Relaxed structures: Pmn21 WTe2(001) on Immm V3B4(112)

4 cells of WTe2(001) on 3 of V3B4(112), with [100] along [11-1]; the film is strained by +1.2% and −1.3% in the plane and +0.6% along its normal. The learned potential PET-MAD placed the film on the substrate, for up to three pairs of terminations. DFT then relaxed up to 6 Å on each side of the interface, with the rest of the substrate held and the rest of the film rigid, and the same atoms of each slab alone.

The interface (72 B, 32 Te, 54 V and 16 W atoms), relaxed in r2SCAN+rVV10:
174
Lattice="-0.0387 6.9065 0 -12.7051 0 0 0 0 38.4" pbc="T T F"
B -11.862 5.341 7.046
B -7.627 5.341 7.046
B -3.392 5.341 7.046
B -8.646 2.425 7.221
B -4.411 2.425 7.221
B -0.176 2.425 7.221
V -9.797 5.919 7.304
V -5.562 5.919 7.304
V -1.327 5.919 7.304
B -8.708 4.078 7.514
B -4.473 4.078 7.514
B -0.238 4.078 7.514
V -10.842 3.278 7.577
V -6.607 3.278 7.577
V -2.372 3.278 7.577
V -11.869 0.574 7.746
V -7.634 0.574 7.746
V -3.399 0.574 7.746
B -9.749 1.258 7.775
B -5.514 1.258 7.775
B -1.279 1.258 7.775
B -9.704 4.616 9.01
B -5.469 4.616 9.01
B -1.234 4.616 9.01
B -10.753 1.78 9.192
B -6.518 1.78 9.192
B -2.283 1.78 9.192
V -11.837 5.276 9.239
V -7.602 5.276 9.239
V -3.367 5.276 9.239
V -8.645 2.599 9.498
V -4.41 2.599 9.498
V -0.175 2.599 9.498
B -10.758 3.418 9.736
B -6.523 3.418 9.736
B -2.288 3.418 9.736
V -9.718 6.829 9.7
V -5.483 6.829 9.7
V -1.248 6.829 9.7
B -11.796 0.572 9.918
B -7.561 0.572 9.918
B -3.326 0.572 9.918
B -11.787 3.984 11.033
B -7.552 3.984 11.033
B -3.317 3.984 11.033
B -8.594 1.128 11.215
B -4.359 1.128 11.215
B -0.124 1.128 11.215
V -9.67 4.623 11.234
V -5.435 4.623 11.234
V -1.2 4.623 11.234
V -10.707 1.947 11.488
V -6.472 1.947 11.488
V -2.237 1.947 11.488
B -8.586 2.768 11.737
B -4.351 2.768 11.737
B -0.116 2.768 11.737
V -11.782 6.181 11.724
V -7.547 6.181 11.724
V -3.312 6.181 11.724
B -9.664 6.818 11.93
B -5.429 6.818 11.93
B -1.194 6.818 11.93
B -9.626 3.334 13.032
B -5.39 3.334 13.032
B -1.155 3.334 13.032
B -10.665 0.478 13.224
B -6.43 0.478 13.224
B -2.195 0.478 13.224
V -11.743 3.971 13.237
V -7.508 3.971 13.237
V -3.273 3.971 13.237
V -8.541 1.295 13.482
V -4.309 1.299 13.498
V -0.079 1.299 13.485
B -10.667 2.117 13.742
V -9.628 5.532 13.72
V -5.391 5.533 13.739
V -1.161 5.534 13.728
B -6.425 2.115 13.756
B -2.2 2.121 13.76
B -11.755 6.17 13.925
B -7.512 6.167 13.931
B -3.282 6.176 13.942
B -11.705 2.672 15.036
B -7.463 2.667 15.046
B -3.233 2.676 15.078
V -9.576 3.312 15.244
B -8.546 6.726 15.232
B -0.078 6.739 15.234
V -5.346 3.315 15.276
V -1.114 3.325 15.262
B -4.309 6.736 15.26
V -10.615 0.637 15.456
V -6.382 0.633 15.497
V -2.153 0.65 15.489
V -11.711 4.875 15.707
V -7.465 4.869 15.725
V -3.224 4.877 15.734
B -8.502 1.456 15.785
B -4.272 1.471 15.839
B -0.046 1.476 15.786
B -9.606 5.525 15.938
B -5.367 5.528 15.993
B -1.114 5.528 15.972
B -9.531 1.997 17.139
B -5.296 2.005 17.229
B -1.04 2.037 17.199
V -11.635 2.683 17.208
V -7.413 2.666 17.232
V -3.168 2.696 17.322
B -10.631 6.068 17.344
V -12.67 0.001 17.416
B -6.389 6.093 17.431
B -2.091 6.089 17.39
V -8.521 6.841 17.436
V -4.228 6.841 17.467
B -10.628 0.823 17.669
B -2.107 0.828 17.726
V -9.531 4.197 17.685
B -6.367 0.827 17.847
V -5.327 4.236 17.774
V -1.012 4.269 17.801
B -11.66 4.826 17.882
B -7.47 4.814 17.89
B -3.192 4.867 17.865
Te -3.275 2.996 20.064
Te -9.521 3.097 20.114
Te -9.377 6.554 20.054
Te -3.402 6.532 20.154
Te -0.068 4.748 20.538
Te -12.663 1.25 20.609
Te -6.282 4.721 20.697
Te -6.299 1.328 20.776
W -10.175 1.303 22.005
W -10.192 4.866 21.993
W -3.843 1.324 22.141
W -3.833 4.706 22.067
W -1.551 2.985 22.165
W -7.907 3.08 22.25
W -7.887 6.491 22.249
W -1.594 6.49 22.167
Te -11.746 3.058 23.498
Te -11.795 6.498 23.542
Te -5.416 3.052 23.664
Te -5.401 6.454 23.653
Te -8.565 1.314 24.195
Te -2.092 1.292 24.203
Te -2.117 4.734 24.163
Te -8.615 4.779 24.206
Te -11.22 1.317 27.23
Te -4.867 1.317 27.23
Te -11.239 4.77 27.23
Te -4.887 4.77 27.23
Te -8.073 3.05 27.851
Te -1.72 3.05 27.851
Te -8.092 6.504 27.851
Te -1.739 6.504 27.851
W -10.579 3.048 29.207
W -4.227 3.048 29.207
W -10.599 6.501 29.207
W -4.246 6.501 29.207
W -6.48 1.323 29.413
W -0.128 1.323 29.413
W -6.5 4.776 29.413
W -0.147 4.776 29.413
Te -8.982 1.323 30.786
Te -2.63 1.323 30.786
Te -9.002 4.776 30.786
Te -2.649 4.776 30.786
Te -12.185 3.054 31.39
Te -5.833 3.054 31.39
Te -12.205 6.507 31.39
Te -5.852 6.507 31.39

The strained slab of Pmn21 WTe2(001) alone (32 Te and 16 W atoms), relaxed in r2SCAN+rVV10:
48
Lattice="-0.0387 6.9065 0 -12.7051 0 0 0 0 25.6" pbc="T T F"
Te -9.334 3.15 7.155
Te -2.979 3.149 7.155
Te -9.35 6.604 7.155
Te -3.001 6.603 7.156
Te -12.443 1.421 7.753
Te -6.09 1.421 7.754
Te -12.463 4.874 7.756
Te -6.11 4.875 7.756
W -9.946 1.419 9.127
W -3.595 1.419 9.127
W -9.963 4.873 9.126
W -3.611 4.872 9.127
W -7.695 3.145 9.323
W -1.341 3.145 9.323
W -7.713 6.599 9.323
W -1.362 6.6 9.323
Te -11.543 3.144 10.675
Te -5.193 3.144 10.679
Te -11.565 6.597 10.678
Te -5.209 6.596 10.676
Te -8.303 1.415 11.295
Te -1.952 1.415 11.296
Te -8.319 4.869 11.295
Te -1.968 4.869 11.295
Te -10.995 1.419 14.312
Te -4.643 1.419 14.312
Te -11.015 4.872 14.312
Te -4.662 4.872 14.312
Te -7.848 3.152 14.933
Te -1.495 3.152 14.933
Te -7.867 6.606 14.933
Te -1.515 6.606 14.933
W -10.354 3.15 16.289
W -4.002 3.15 16.289
W -10.374 6.603 16.289
W -4.021 6.603 16.289
W -12.608 1.425 16.495
W -6.256 1.425 16.495
W -12.628 4.878 16.495
W -6.275 4.878 16.495
Te -8.758 1.425 17.868
Te -2.405 1.425 17.868
Te -8.777 4.878 17.868
Te -2.425 4.878 17.868
Te -11.961 3.156 18.472
Te -5.608 3.156 18.472
Te -11.98 6.609 18.472
Te -5.628 6.609 18.472
